Relaxed structures from a DFT study of Mo((CH3)3CN)2(N(CH3)2)2 adsorbed on Mo(110) precovered with 3.4 N(CH3)2 per nm²

They can include metastable forms and reference structures, such as a clean host or a free molecule. Learned potentials proposed many of the starting structures, and made any amorphous part.

A slab (C24H66Mo101N10), relaxed in rev-vdW-DF2 with the first 50 atoms held:
201
Lattice="13.6343 0 0 -4.5448 12.8545 0 0 0 32.5" pbc="T T F"
Mo 0 0 6
Mo 2.727 0 6
Mo 5.454 0 6
Mo 8.181 0 6
Mo 10.907 0 6
Mo -0.909 2.571 6
Mo 1.818 2.571 6
Mo 4.545 2.571 6
Mo 7.272 2.571 6
Mo 9.998 2.571 6
Mo -1.818 5.142 6
Mo 0.909 5.142 6
Mo 3.636 5.142 6
Mo 6.363 5.142 6
Mo 9.089 5.142 6
Mo -2.727 7.713 6
Mo 0 7.713 6
Mo 2.727 7.713 6
Mo 5.454 7.713 6
Mo 8.181 7.713 6
Mo -3.636 10.284 6
Mo -0.909 10.284 6
Mo 1.818 10.284 6
Mo 4.545 10.284 6
Mo 7.272 10.284 6
Mo 0.909 1.286 8.227
Mo 3.636 1.286 8.227
Mo 6.363 1.286 8.227
Mo 9.089 1.286 8.227
Mo 11.816 1.286 8.227
Mo 0 3.856 8.227
Mo 2.727 3.856 8.227
Mo 5.454 3.856 8.227
Mo 8.181 3.856 8.227
Mo 10.907 3.856 8.227
Mo -0.909 6.427 8.227
Mo 1.818 6.427 8.227
Mo 4.545 6.427 8.227
Mo 7.272 6.427 8.227
Mo 9.999 6.427 8.227
Mo -1.818 8.998 8.227
Mo 0.909 8.998 8.227
Mo 3.636 8.998 8.227
Mo 6.363 8.998 8.227
Mo 9.089 8.998 8.227
Mo -2.727 11.569 8.227
Mo 0 11.569 8.227
Mo 2.727 11.569 8.227
Mo 5.454 11.569 8.227
Mo 8.181 11.569 8.227
Mo 7.28 2.573 10.448
Mo 6.363 5.141 10.43
Mo -2.733 7.73 10.429
Mo 5.459 7.712 10.438
Mo 8.197 7.707 10.45
Mo 7.282 10.278 10.449
Mo 8.186 0.001 10.458
Mo 10.898 0.006 10.466
Mo 13.628 0.006 10.454
Mo 1.79 2.588 10.463
Mo 4.516 2.601 10.466
Mo 10.024 2.561 10.482
Mo 12.715 2.581 10.462
Mo 0.938 5.108 10.483
Mo 3.636 5.139 10.459
Mo 9.099 5.135 10.452
Mo 11.814 5.141 10.478
Mo 0.008 7.703 10.46
Mo 2.714 7.719 10.458
Mo -3.626 10.284 10.451
Mo -0.904 10.283 10.451
Mo 1.795 10.302 10.471
Mo 4.532 10.283 10.45
Mo -1.81 12.845 10.452
Mo 0.919 12.85 10.455
Mo 3.621 1.277 12.52
Mo 6.384 1.312 12.541
Mo 8.154 3.857 12.548
Mo -0.915 6.426 12.527
Mo 4.546 6.443 12.531
Mo 7.256 6.444 12.544
Mo 0.882 1.25 12.559
Mo -1.827 9.025 12.575
Mo 3.655 9.018 12.556
Mo 6.394 8.999 12.575
Mo 9.105 8.974 12.609
Mo 5.445 11.529 12.563
Mo 8.215 11.526 12.56
Mo -2.688 11.553 12.598
Mo 11.759 1.221 12.682
Mo 9.128 1.291 12.681
Mo 5.428 3.805 12.655
Mo -0.009 3.856 12.686
Mo 10.905 3.912 12.692
Mo 9.963 6.414 12.664
Mo 1.82 6.467 12.685
Mo 0.907 8.969 12.654
Mo 0.043 11.639 12.72
Mo 2.714 11.55 12.664
Mo 2.703 3.898 12.883
N 1.46 11.926 14.439
N 10.446 0.959 14.46
N 1.171 3.472 14.497
N 4.278 3.984 14.495
N 10.192 5.173 14.457
N 1.358 7.772 14.486
H 1.362 1.281 14.577
H 6.223 1.266 14.588
H 8.111 4.537 14.633
H 5.995 11.613 14.569
H 4.544 6.122 14.715
H -0.742 7.548 14.778
H 3.444 8.158 14.835
H 4.013 1.924 14.968
H 10.501 2.985 15.05
H -1.438 5.6 14.956
H 1.235 9.932 15.013
H 1.207 5.472 15.132
C 6.219 0.314 15.179
C 1.012 2.174 15.168
C 8.954 4.972 15.227
C 5.87 12.54 15.19
C 4.572 5.175 15.296
C 11.217 5.521 15.449
C 0.181 7.691 15.369
C 2.512 7.921 15.389
H -0.031 2.011 15.494
C 10.43 1.991 15.506
C 4.286 2.877 15.455
C 1.378 10.905 15.485
C 1.07 4.475 15.564
H 8.567 5.933 15.619
H 7.187 0.288 15.717
H 5.583 5.108 15.743
H 4.936 12.43 15.775
H 5.412 0.469 15.921
H 5.285 2.76 15.919
H 2.692 6.988 15.949
H 0.042 8.63 15.938
H 6.731 12.465 15.885
H 10.979 6.476 15.954
H 9.501 1.936 16.11
H 1.665 2.1 16.061
H 9.119 4.29 16.083
H 0.087 4.426 16.072
H 3.842 5.3 16.119
H 0.269 6.876 16.111
H 2.346 8.715 16.137
H 2.303 10.886 16.098
H 11.287 1.858 16.197
H 11.301 4.734 16.228
H 0.523 11.108 16.161
H 3.566 3.066 16.275
H 1.843 4.307 16.338
H -1.25 7.487 18.05
H 9.881 7.659 18.418
H -1.345 5.797 18.62
H 9.894 5.969 18.992
C -1.227 6.849 18.956
C 10.032 7.023 19.313
H -0.24 6.954 19.425
N -2.281 7.218 19.884
H 9.255 7.269 20.047
H -0.375 11.137 20.328
H -2.859 11.495 20.703
H 1.55 5.746 21.29
H 0.428 9.849 21.269
C -0.374 10.597 21.295
N -1.656 9.964 21.548
C -2.734 10.932 21.649
Mo -1.917 8.009 21.66
H 2.241 7.311 21.795
H -3.683 10.432 21.877
H -0.138 11.338 22.085
C 1.822 6.362 22.16
N -0.398 7.319 22.238
H -2.525 11.672 22.448
H -0.298 4.666 22.668
H 8.698 5.577 22.671
H 2.599 5.833 22.733
N 10.295 7.731 22.67
H 7.619 7.881 22.778
C 0.583 6.624 23.035
C -0.002 5.289 23.525
H 10.15 5.227 23.644
C 9.203 5.785 23.625
C 8.144 8.071 23.726
C 9.471 7.293 23.771
H 8.333 9.151 23.806
H 1.361 8.472 23.89
H 0.739 4.737 24.123
H -0.892 5.468 24.145
C 0.964 7.507 24.236
H 8.564 5.424 24.446
H 7.489 7.769 24.556
H 1.729 7.014 24.854
H 0.079 7.703 24.859
H 11.147 7.027 25.136
C 10.196 7.575 25.098
H 10.413 8.649 25.191
H 9.576 7.265 25.952
